Crystal record: KAg2CuO2 (I4/mmm)

This crystal was modelled from CsNa2CuO2 (I4/mmm; itself a constructed crystal) by replacing Cs by K, then replacing Na by Ag.

Method
The geometry is from r2SCAN (our DFT code, 500 eV cutoff) under symmetry constraints. Single-point runs followed with LDA (Quantum ESPRESSO). Values from PBEsol (our DFT code) and the machine-learned potential SevenNet-l3i5 follow a separate relaxation.

Computing times, on virtual CPUs of a shared AMD EPYC server
Method | k-points | One run
r2SCAN (our DFT code) | 10×10×10 | 54 s on 1 CPU
r2SCAN (VASP) | 10×10×10 | not given
PBEsol (our DFT code) | 10×10×10 | 41 s on 1 CPU
LDA (Quantum ESPRESSO) | 10×10×10 | not given
LAK (VASP) | 10×10×10 | not given
HSE06 (our DFT code) | 10×10×10 | 80 s on 12 CPUs
SevenNet-l3i5 | n/a | under 1 s on 1 CPU
One run is the wall time to compute the 6-atom cell from scratch, at fixed geometry with those k-points, plus any analysis of its bands, orbitals and charges, which differs between methods.

A machine-learned potential finds that this structure, once disturbed, distorts and gains at least 103 meV per atom. The density of states is a broadened average over interpolated bands, and can be 20% or more from the value at the Fermi level itself.

Structure
data_KAg2CuO2
_symmetry_space_group_name_H-M 'I4/mmm'
_symmetry_Int_Tables_number 139
_cell_length_a 4.737
_cell_length_b 4.737
_cell_length_c 8.85
_cell_angle_alpha 90
_cell_angle_beta 90
_cell_angle_gamma 90
loop_
_atom_site_label
_atom_site_fract_x
_atom_site_fract_y
_atom_site_fract_z
O1 0 0 0.2975
Ag1 0 0.5 0.25
Cu1 0 0 0.5
K1 0 0 0

Properties
Method | Formation energy (eV/atom) | Volume per atom (Å³) | Density of states at E_F (states/eV per atom) | Highest phonon at Γ (cm⁻¹)
r2SCAN | −0.479 | 16.55 | 0.07 | n/a
PBEsol | −0.358 | 16.16 | 0.14 | 607
SevenNet-l3i5 | −0.440 | 17.42 | n/a | 657
LDA | n/a | n/a | 0.14 | n/a

It has no band gap in r2SCAN, and the states at the Fermi level are mainly O p, Cu d and Ag d.

Stability
At 0 K, PBEsol finds it unstable against strain.